Relaxed structures from a DFT study of interstitial Pt in SiO2 (P3221)

They can include metastable forms and reference structures, such as a clean host or a free molecule. Learned potentials proposed many of the starting structures, and made any amorphous part.

A periodic cell (O96PtSi48), relaxed in HSE06:
145
Lattice="-12.2981 4.2602 0 -2.4596 -12.7805 0 7.3788 4.2602 10.8321" pbc="T T T"
Si -10.955 -1.989 0.019
Si -1.232 -2.029 0.03
Si -8.547 2.253 0.032
Si -6.044 -1.955 0.058
O -4.645 -10.294 0.627
O -12.016 -6.016 0.65
O -12.021 2.423 0.622
O -2.237 -6.173 0.726
O -7.146 -5.991 0.685
O -9.503 -1.813 0.681
O -4.577 -1.679 0.653
O -7.099 2.504 0.69
O -2.175 -11.034 1.113
O -9.578 -6.815 1.132
O -4.728 -6.819 1.069
O -11.998 -2.455 1.151
O -7.029 -2.43 1.242
O -4.644 1.746 1.155
O -9.556 1.75 1.18
O -2.059 -2.163 1.457
Si -3.623 -10.796 1.769
Si -1.138 -6.557 1.843
Si -11.012 -6.532 1.802
Si -6.124 -6.516 1.81
Si -11.029 1.982 1.799
Si -6.083 1.989 1.831
Si -8.505 -2.26 1.863
Si -3.606 -2.127 1.869
O -4.129 -3.56 2.394
O -1.656 0.598 2.414
O -1.551 -7.965 2.498
O -11.551 -7.895 2.458
O -6.633 -7.88 2.48
O -8.988 -3.652 2.512
O 0.785 -3.657 2.479
O -6.614 0.615 2.481
O -3.532 -9.653 2.908
O -10.885 -5.409 2.949
O -5.93 -5.392 2.942
O -1.101 -5.404 2.968
O -8.49 -1.13 3.012
O 1.347 -1.149 2.956
O -5.984 3.089 3.005
O -3.682 -1.04 3.064
Si -7.545 -8.522 3.644
Si -2.589 -8.543 3.59
Si -9.961 -4.286 3.635
Si -0.153 -4.276 3.63
Si -5.011 -4.226 3.564
Si -2.595 0.028 3.594
Si -10.018 4.243 3.611
Si -7.533 -0.005 3.652
O -3.499 -7.341 4.157
O -3.426 1.269 4.174
O -8.513 -7.405 4.273
O -10.916 -3.152 4.259
O -5.976 -3.14 4.252
O -1.069 -3.14 4.306
O -8.451 1.129 4.328
O 1.342 1.114 4.27
O -4.006 -4.822 4.672
O -1.671 -0.62 4.748
O -1.753 -9.176 4.806
O -9.063 -4.916 4.818
O 0.777 -4.922 4.778
O -6.594 -0.647 4.794
O -9.066 3.629 4.762
O -4.137 3.687 4.818
Si -3.526 -6.215 5.314
Si 1.314 -6.293 5.42
Si -6.067 -2.032 5.418
Si -1.148 -1.984 5.423
Si 1.273 2.235 5.426
Si -3.576 2.291 5.394
Si -8.571 -6.31 5.457
Si -8.533 2.279 5.452
O -2.076 -6.035 5.985
O -9.522 -1.785 6.042
O 2.736 2.525 6.026
O -7.114 -6.116 6.106
O -4.623 -1.788 6.078
O 0.302 -1.728 6.085
O -7.082 2.54 6.106
O -2.16 2.537 6.112
O -4.617 1.63 6.43
O -4.553 -6.66 6.458
O 0.333 -6.79 6.602
O -7.077 -2.559 6.56
O -2.146 -2.451 6.599
O 2.759 -2.443 6.629
O 0.295 1.736 6.609
O -7.147 5.964 6.586
Si -5.978 -6.526 7.172
Si -1.138 -6.529 7.201
Si -8.528 -2.295 7.204
Si 1.286 -2.257 7.245
Si -3.606 -2.247 7.237
Si -6 1.975 7.163
Si 3.699 2.004 7.211
Si -1.155 2.006 7.253
O 3.028 0.633 7.775
O -3.791 4.798 7.806
O -1.697 -7.888 7.855
O 3.224 -7.912 7.867
O 0.781 -3.656 7.853
O -4.068 -3.637 7.895
O -6.561 0.641 7.862
O -1.682 0.623 7.884
O -5.932 -5.405 8.327
O 3.867 -5.411 8.338
O -5.697 3.099 8.269
O -1.098 -5.398 8.352
O -3.575 -1.114 8.385
O -1.061 3.107 8.425
O 3.782 3.134 8.353
O 1.318 -1.189 8.472
Si -4.804 4.266 8.936
Si 2.288 -8.539 9.026
Si -5.035 -4.27 9.021
Si -0.159 -4.272 9.013
Si -7.504 -0.015 8.988
Si -2.628 0.008 9.036
Si 2.222 0.012 9.023
Si -0.136 4.269 9.041
O -5.606 5.641 9.366
O -5.98 -3.123 9.642
O 3.833 -3.136 9.615
O 1.346 -7.393 9.658
O -1.075 -3.116 9.657
O -3.542 1.164 9.68
O -1.069 5.399 9.7
O 1.364 1.118 9.786
Pt 4.989 0.482 9.857
O -4.14 -4.89 10.209
O 0.759 -4.9 10.178
O -6.592 -0.627 10.164
O -1.714 -0.633 10.198
O 3.271 -0.641 10.158
O 5.679 3.635 10.183
O -4.019 3.682 10.212
O 0.816 3.652 10.188
Si 1.277 -6.283 10.822
Si 3.735 -2.1 10.83
Si -6.074 -2.012 10.807
Si -1.193 -2.016 10.829

A periodic cell (O96PtSi48, charge -1, net moment 1 μB), relaxed in HSE06:
145
Lattice="-12.2981 4.2602 0 -2.4596 -12.7805 0 7.3788 4.2602 10.8321" pbc="T T T"
Si -13.486 -6.375 0
Si -8.515 -6.26 0.016
Si -6.024 -10.569 0.081
Si -3.632 -6.389 0.05
Si -6.026 -1.917 0.087
O -9.443 -1.762 0.552
O -11.963 2.389 0.649
O -7.027 2.504 0.567
O -2.181 -6.208 0.745
O -12.041 -6.099 0.661
O -7.1 -5.964 0.714
O -4.619 -10.272 0.775
O -4.713 -1.344 0.809
O -2.205 -11.181 1.117
O -11.907 -2.325 1.139
O -4.7 -6.79 1.168
O -9.548 -6.725 1.156
O -7.043 -2.469 1.206
O -4.64 1.772 1.198
O -9.454 1.855 1.176
Pt -2.545 -3.348 1.305
Si -10.996 -6.517 1.809
Si -1.019 -6.349 1.846
Si -8.519 -2.244 1.785
O -2.504 -0.153 1.832
Si -6.104 2.007 1.797
Si -10.913 2.06 1.812
Si -3.499 -10.57 1.904
Si -6.127 -6.544 1.87
Si -3.519 -1.42 1.897
O -4.317 -3.968 2.191
O -3.071 -9.095 2.415
O -6.683 -7.962 2.404
O -9.074 -3.624 2.397
O -6.69 0.641 2.418
O -11.428 -7.897 2.499
O -11.237 0.695 2.598
O -1.072 -4.946 2.671
O -1.184 -7.498 2.929
O -10.942 -5.367 2.937
O -8.535 -1.125 2.943
O 1.378 -1.032 2.919
O -6.098 3.111 2.972
O -6.079 -5.561 3.144
O -1.437 1.431 3.222
Si -5.086 -4.312 3.522
O -3.722 -1.245 3.474
Si -2.556 0.17 3.521
Si -7.596 -8.54 3.602
Si -2.401 -8.303 3.613
Si -9.976 -4.251 3.576
Si -0.048 -4.105 3.62
Si -7.584 0.002 3.599
Si -9.954 4.294 3.626
O -8.516 -7.383 4.239
O -3.473 -7.269 4.217
O -6.005 -3.141 4.167
O -3.705 1.15 4.194
O -10.886 -3.122 4.257
O -0.941 -2.954 4.258
O -8.515 1.119 4.292
O 1.444 1.19 4.266
O -9.033 -4.875 4.719
O -4.097 -4.784 4.736
O -6.655 -0.65 4.733
O -1.622 -0.49 4.727
O -1.77 -9.161 4.812
O 0.659 -4.961 4.77
O -9.065 3.625 4.79
O -4.217 3.644 4.779
Si -6.111 -2.043 5.335
Si -8.554 -6.256 5.39
Si 1.261 -6.299 5.428
Si -3.585 -6.157 5.377
Si -1.171 -1.846 5.412
Si -8.575 2.243 5.445
Si -3.687 2.23 5.36
Si 1.257 2.26 5.443
O -2.233 2.479 6.015
O -7.11 -6.029 6.055
O -2.145 -5.937 6.07
O -4.747 -1.755 6.123
O -9.615 -1.741 6.109
O -7.125 2.455 6.103
O 2.684 2.53 6.142
O 0.232 -1.641 6.198
O -7.167 -2.58 6.447
O -4.598 -6.706 6.496
O -2.225 -2.433 6.487
O -7.131 6.064 6.535
O 0.257 -6.832 6.568
O 2.693 -2.465 6.599
O -4.652 1.713 6.555
O 0.241 1.728 6.571
Si -6.051 -6.544 7.149
Si -1.178 -6.513 7.224
Si -8.559 -2.311 7.193
Si -3.663 -2.261 7.18
Si -6.084 1.95 7.226
Si -1.231 1.99 7.166
Si 3.741 2.019 7.244
Si 1.267 -2.194 7.297
O -4.024 4.782 7.692
O -1.753 -7.882 7.841
O -4.125 -3.674 7.807
O -1.733 0.614 7.837
O 3.225 -7.942 7.859
O 0.78 -3.598 7.916
O -6.601 0.594 7.915
O 3.279 0.612 7.886
O -1.159 3.122 8.319
O -5.968 -5.472 8.354
O 3.874 -5.475 8.366
O -1.042 -5.417 8.397
O -3.561 -1.187 8.388
O -5.947 3.079 8.368
O 3.824 3.109 8.424
O 1.411 -1.107 8.49
Si -4.947 4.226 8.887
Si -5.05 -4.302 8.968
Si -2.623 -0.041 9.005
Si -0.214 4.237 8.987
Si 2.364 -8.582 9.072
Si -0.103 -4.296 9.072
Si -7.52 -0.082 9.051
Si 2.422 -0.009 9.102
O -5.813 5.434 9.452
O -5.994 -3.18 9.626
O 3.814 -3.247 9.731
O -3.55 1.082 9.695
O -1.125 5.377 9.669
O 1.471 -7.445 9.775
O -1.034 -3.175 9.753
O 1.633 1.157 9.867
O -4.085 -4.878 10.123
O -1.643 -0.652 10.129
O 5.783 3.497 10.143
O -3.999 3.646 10.056
O 0.715 3.584 10.119
O 0.854 -4.953 10.182
O -6.596 -0.711 10.207
O 3.415 -0.719 10.164
Si 6.264 2.082 10.791
Si -3.527 2.287 10.761
Si -1.116 6.535 10.791

A periodic cell (O96PtSi48, charge -2), relaxed in HSE06:
145
Lattice="-12.2981 4.2602 0 -2.4596 -12.7805 0 7.3788 4.2602 10.8321" pbc="T T T"
Si -3.702 -6.53 0.002
Si -8.542 -6.249 0.011
Si -1.215 -1.981 0.026
Si -8.544 2.197 0.037
Si -5.999 -1.962 0.078
O -4.629 -10.241 0.599
O -2.214 -6.391 0.584
O -12.044 -6.139 0.648
O -9.509 -1.699 0.649
O -7.064 2.433 0.63
O -11.914 2.479 0.56
O -7.107 -6.005 0.692
O -4.654 -1.536 0.783
O -2.225 -11.102 1.148
O -9.554 -6.797 1.138
O -11.959 -2.424 1.095
O -4.608 1.758 1.149
O -4.688 -6.879 1.208
O -7.079 -2.478 1.179
O -9.509 1.742 1.236
O -1.839 -1.633 1.628
Si -1.118 -6.568 1.749
Si -3.39 -2.223 1.673
Si -3.664 -10.74 1.794
Si -11.004 -6.575 1.794
Si -8.524 -2.227 1.814
Si -11.025 2.011 1.775
Si -6.061 1.963 1.8
Si -6.103 -6.497 1.86
O -9.079 -3.606 2.444
O -1.407 -7.959 2.509
O -11.475 -7.948 2.476
O -6.663 -7.839 2.536
O -3.983 -3.582 2.478
O 0.773 -3.624 2.463
O -6.595 0.612 2.483
O -1.858 0.844 2.587
O -3.476 -9.523 2.839
O -1.143 -5.38 2.837
O -10.908 -5.427 2.92
O -5.92 -5.339 2.949
O -6.014 3.099 2.945
O -3.718 -1.175 3.037
O -8.465 -1.129 2.999
O 1.372 -1.148 2.969
Si -2.499 -8.491 3.566
Si -9.973 -4.302 3.59
Si -0.199 -4.284 3.552
Si -4.957 -4.181 3.561
Si -2.724 -0.075 3.594
Si -9.988 4.231 3.616
Si -7.561 -8.566 3.652
Si -7.518 -0.001 3.651
O -3.378 -7.257 4.102
O -5.96 -3.091 4.195
O 1.406 1.151 4.238
O -8.534 -7.489 4.34
O -10.942 -3.228 4.288
O -1.134 -3.22 4.301
O -8.434 1.142 4.323
O -3.66 0.995 4.411
O 0.732 -4.983 4.678
O -9.007 -4.95 4.706
O -1.665 -0.655 4.696
O -1.719 -9.164 4.805
O -4.095 -4.821 4.779
O -6.608 -0.626 4.824
O -9.065 3.631 4.795
O -4.136 3.557 4.754
Si -3.536 -6.217 5.322
Si -8.54 -6.309 5.441
Si 1.286 -6.309 5.383
Si -6.06 -2.031 5.387
Si -1.177 -2.017 5.367
Si 1.31 2.243 5.419
Si -3.649 2.19 5.464
Si -8.528 2.273 5.467
O -7.067 -6.108 6.044
O -2.112 -5.989 6.038
O -9.543 -1.769 5.979
O 0.298 -1.8 5.99
O -2.164 2.435 6.047
O -4.658 -1.785 6.132
O -7.089 2.542 6.131
O 2.75 2.509 6.075
O -4.555 -6.844 6.385
O -7.103 -2.631 6.464
O 0.312 -6.758 6.589
O 2.752 -2.458 6.626
O -2.155 -2.44 6.586
O 0.308 1.72 6.566
O -7.108 6.053 6.6
O -4.636 1.817 6.686
Si -5.971 -6.62 7.121
Si -8.539 -2.335 7.115
Si -1.145 -6.497 7.22
Si 1.268 -2.207 7.206
Si -1.146 1.98 7.202
Si -3.599 -2.23 7.255
Si 3.744 2.019 7.262
Si -6.079 2.126 7.326
O -3.884 4.709 7.703
O 3.164 -7.927 7.762
O 3.193 0.613 7.833
O -1.695 -7.854 7.88
O 0.79 -3.589 7.884
O -1.626 0.605 7.886
O -4.03 -3.603 7.96
O -6.616 0.775 8.022
O -5.789 -5.47 8.227
O 3.929 -5.465 8.239
O 1.259 -1.028 8.304
O -1.066 3.118 8.336
O -1.08 -5.358 8.359
O -3.547 -1.083 8.392
O 3.784 3.154 8.392
O -5.979 3.317 8.401
Si -4.918 4.445 8.947
Si 2.325 -8.521 9.027
Si -5.007 -4.332 9.017
Si -0.148 -4.231 9.025
Si -7.525 -0.096 9.02
Si -2.592 0.034 9.039
Si 2.301 -0.011 9.028
Si -0.148 4.244 9.025
O -5.461 5.879 9.295
O 1.374 -7.333 9.609
O -3.487 1.218 9.649
O 3.673 -3.441 9.742
O -6.018 -3.26 9.667
O -1.075 -3.08 9.662
O -1.11 5.341 9.703
O 1.455 1.101 9.809
O 3.125 -0.977 10.045
O -6.574 -0.762 10.132
O -4.07 3.732 10.145
O -4.107 -4.938 10.209
O 0.747 -4.87 10.197
O -1.701 -0.606 10.225
O 0.786 3.602 10.154
O 5.774 3.764 10.155
Pt 4.651 0.656 10.682
Si 1.298 -6.264 10.803
Si -6.116 -2.141 10.821
Si -3.571 2.361 10.788
